Relaxed structures: Fm-3m K2PdCl6(100) on Fm-3m LaP(100)

2 cells of K2PdCl6(100) on 5 of LaP(100), with [010] along [01-3]; the film is strained by −0.6% and −0.6% in the plane and +0.7% along its normal. The learned potential PET-MAD placed the film on the substrate, for up to three pairs of terminations. DFT then relaxed up to 6 Å on each side of the interface, with the rest of the substrate held and the rest of the film rigid, and the same atoms of each slab alone.

The interface (60 Cl, 20 K, 40 La, 40 P and 10 Pd atoms), relaxed in r2SCAN+rVV10:
170
Lattice="4.2778 8.5556 0 -8.5556 4.2778 0 0 0 61.44" pbc="T T F"
P -0.001 0.009 6.858
La -2.137 2.151 6.909
P -4.279 4.287 6.858
P -0.001 4.287 6.858
La -6.415 6.429 6.909
La -2.137 6.429 6.909
La 2.141 6.429 6.909
P -4.279 8.565 6.858
P -0.001 8.565 6.858
La -2.137 10.707 6.909
P -2.145 2.144 9.82
P -6.423 6.421 9.82
P -2.145 6.422 9.82
P 2.133 6.421 9.82
P -2.145 10.699 9.82
La 0.003 0.008 9.852
La -4.275 4.286 9.852
La 0.003 4.286 9.852
La -4.275 8.564 9.852
La 0.003 8.564 9.852
P 0 0 12.832
La -2.139 2.139 12.832
P -4.278 4.278 12.832
P 0 4.278 12.832
La -6.417 6.417 12.832
La -2.139 6.417 12.832
La 2.139 6.417 12.832
P -4.278 8.556 12.832
P 0 8.556 12.832
La -2.139 10.694 12.832
La 0 0 15.857
P -2.139 2.139 15.857
La -4.278 4.278 15.857
La 0 4.278 15.857
P -6.417 6.417 15.857
P -2.139 6.417 15.857
P 2.139 6.417 15.857
La -4.278 8.556 15.857
La 0 8.556 15.857
P -2.139 10.694 15.857
P 0 0 18.882
La -2.139 2.139 18.882
P -4.278 4.278 18.882
P 0 4.278 18.882
La -6.417 6.417 18.882
La -2.139 6.417 18.882
La 2.139 6.417 18.882
P -4.278 8.556 18.882
P 0 8.556 18.882
La -2.139 10.694 18.882
La 0 0 21.907
P -2.139 2.139 21.907
La -4.278 4.278 21.907
La 0 4.278 21.907
P -6.417 6.417 21.907
P -2.139 6.417 21.907
P 2.139 6.417 21.907
La -4.278 8.556 21.907
La 0 8.556 21.907
P -2.139 10.694 21.907
La -2.137 2.132 24.872
P -0.001 4.244 24.906
P -4.265 4.266 24.94
La -2.159 6.4 24.893
La 2.168 6.396 24.928
P 0.023 8.549 24.937
La -2.124 10.693 24.949
La -6.395 6.384 24.972
P -4.274 8.552 24.97
P -4.27 12.812 25.014
P -2.102 1.99 27.768
La -0.029 4.241 27.823
P -2.133 6.436 27.766
P 2.076 6.342 27.859
La -0.03 8.438 27.865
P -2.019 10.674 27.89
P -6.441 6.41 27.95
La -4.259 8.522 28.012
La -4.196 4.343 28.075
La -4.212 12.71 28.057
Cl -1.989 3.195 29.867
Cl -4.273 10.478 30.524
Cl -4.318 5.226 30.947
K 1.398 5.268 31.087
K -1.38 11.081 31.121
Cl -1.303 6.438 31.446
Pd -2.321 4.436 32.104
Cl -7.568 4.317 32.693
Cl 2.104 7.682 32.71
Cl -3.308 2.448 32.823
Cl -0.289 3.55 32.85
Pd -4.419 10.845 33.005
Cl -5.471 8.795 33.332
Cl -2.43 9.708 33.406
Cl -2.68 5.147 34.615
K -1.317 1.484 35.224
Cl -4.567 11.245 35.303
K -5.439 3.508 35.395
K 0.687 5.577 35.375
Cl -6.663 6.601 35.426
Cl -0.137 8.763 35.428
K -3.482 7.825 35.613
Cl -3.442 2.311 37.755
Cl -0.144 3.421 37.759
Cl -7.673 4.585 37.758
Cl -4.555 5.607 37.761
Pd -6.626 6.655 37.758
Cl -1.257 6.723 37.758
Cl 1.862 7.746 37.761
Cl -5.581 8.728 37.755
Pd -0.209 8.793 37.758
Cl -2.283 9.837 37.759
Cl -6.625 6.658 40.081
Cl -0.208 8.797 40.081
K -1.28 1.308 40.181
K -5.557 3.447 40.18
K 0.86 5.586 40.18
K -3.419 7.725 40.181
Cl -2.346 4.517 40.28
Cl -4.485 10.934 40.28
Cl -3.396 2.446 42.602
Cl -0.277 3.468 42.605
Cl -7.72 4.45 42.6
Pd -2.348 4.516 42.602
Cl -4.422 5.56 42.604
Cl -1.303 6.589 42.6
Cl 1.995 7.698 42.604
Cl -5.534 8.862 42.602
Cl -2.416 9.885 42.605
Pd -4.487 10.932 42.602
Cl -2.347 4.519 44.925
Cl -4.486 10.936 44.925
K -1.279 1.308 45.024
K -5.558 3.447 45.025
K 0.858 5.586 45.025
K -3.418 7.725 45.024
Cl -6.624 6.656 45.125
Cl -0.207 8.795 45.125
Cl -3.442 2.311 47.444
Cl -0.144 3.421 47.448
Cl -7.673 4.585 47.446
Cl -4.555 5.607 47.449
Pd -6.626 6.655 47.447
Cl -1.257 6.723 47.446
Cl 1.862 7.746 47.449
Cl -5.581 8.728 47.444
Pd -0.209 8.793 47.447
Cl -2.283 9.837 47.448
K -5.56 3.446 49.837
K 0.857 5.585 49.837
Cl -6.631 6.658 49.773
Cl -0.214 8.797 49.773
K -1.283 1.308 49.91
K -3.422 7.725 49.91
Cl -2.341 4.505 50.045
Cl -4.48 10.921 50.045
Cl -3.387 2.443 52.341
Cl -0.275 3.469 52.349
Cl -7.74 4.462 52.318
Cl -4.417 5.566 52.314
Cl -1.323 6.601 52.318
Cl 1.999 7.704 52.314
Cl -5.526 8.86 52.341
Cl -2.414 9.886 52.349
Pd -2.347 4.516 52.363
Pd -4.486 10.933 52.363
K -5.576 3.501 54.275
K 0.84 5.64 54.275
Cl -2.357 4.53 54.704
Cl -4.496 10.947 54.704

The strained slab of Fm-3m K2PdCl6(100) alone (60 Cl, 20 K and 10 Pd atoms), relaxed in r2SCAN+rVV10:
90
Lattice="4.2778 8.5556 0 -8.5556 4.2778 0 0 0 38.4" pbc="T T F"
Cl -2.303 4.358 7.119
Cl -4.442 10.775 7.119
K -5.508 3.292 7.556
K 0.909 5.431 7.556
Cl -3.328 2.259 9.49
Cl -0.217 3.297 9.487
Cl -7.679 4.285 9.509
Pd -2.294 4.341 9.46
Cl -4.37 5.386 9.514
Cl -1.263 6.424 9.509
Cl 2.047 7.525 9.514
Cl -5.466 8.675 9.49
Cl -2.356 9.714 9.487
Pd -4.433 10.758 9.46
Cl -2.286 4.329 11.783
Cl -4.425 10.746 11.783
K -1.224 1.131 11.883
K -3.363 7.548 11.883
K -5.5 3.268 11.953
K 0.917 5.407 11.953
Cl -6.57 6.479 12.034
Cl -0.154 8.618 12.034
Cl -3.384 2.134 14.353
Cl -0.086 3.243 14.358
Cl -7.615 4.407 14.356
Cl -4.496 5.429 14.359
Pd -6.568 6.477 14.356
Cl -1.198 6.546 14.356
Cl 1.92 7.568 14.359
Cl -5.522 8.55 14.353
Pd -0.151 8.616 14.356
Cl -2.225 9.66 14.358
Cl -6.566 6.48 16.679
Cl -0.149 8.619 16.679
K -1.222 1.13 16.779
K -5.499 3.269 16.778
K 0.918 5.408 16.778
K -3.361 7.547 16.779
Cl -2.288 4.34 16.878
Cl -4.426 10.756 16.878
Cl -3.337 2.268 19.2
Cl -0.219 3.29 19.203
Cl -7.661 4.273 19.198
Pd -2.29 4.338 19.201
Cl -4.364 5.382 19.202
Cl -1.245 6.411 19.198
Cl 2.053 7.521 19.202
Cl -5.476 8.685 19.2
Cl -2.357 9.707 19.203
Pd -4.429 10.755 19.201
Cl -2.288 4.341 21.524
Cl -4.427 10.758 21.524
K -1.221 1.131 21.623
K -5.5 3.269 21.623
K 0.917 5.408 21.623
K -3.36 7.547 21.623
Cl -6.565 6.478 21.723
Cl -0.149 8.617 21.723
Cl -3.384 2.134 24.042
Cl -0.086 3.243 24.046
Cl -7.615 4.407 24.045
Cl -4.496 5.429 24.047
Pd -6.568 6.477 24.045
Cl -1.198 6.546 24.045
Cl 1.92 7.568 24.047
Cl -5.522 8.55 24.042
Pd -0.151 8.616 24.045
Cl -2.225 9.66 24.046
K -5.501 3.268 26.435
K 0.915 5.407 26.435
Cl -6.573 6.48 26.371
Cl -0.156 8.619 26.371
K -1.224 1.131 26.508
K -3.363 7.547 26.508
Cl -2.283 4.327 26.644
Cl -4.421 10.744 26.644
Cl -3.329 2.265 28.939
Cl -0.217 3.291 28.947
Cl -7.682 4.284 28.916
Cl -4.359 5.388 28.912
Cl -1.265 6.423 28.916
Cl 2.058 7.527 28.912
Cl -5.468 8.682 28.939
Cl -2.356 9.708 28.947
Pd -2.289 4.339 28.961
Pd -4.428 10.755 28.961
K -5.518 3.324 30.873
K 0.899 5.463 30.873
Cl -2.299 4.352 31.302
Cl -4.438 10.769 31.302
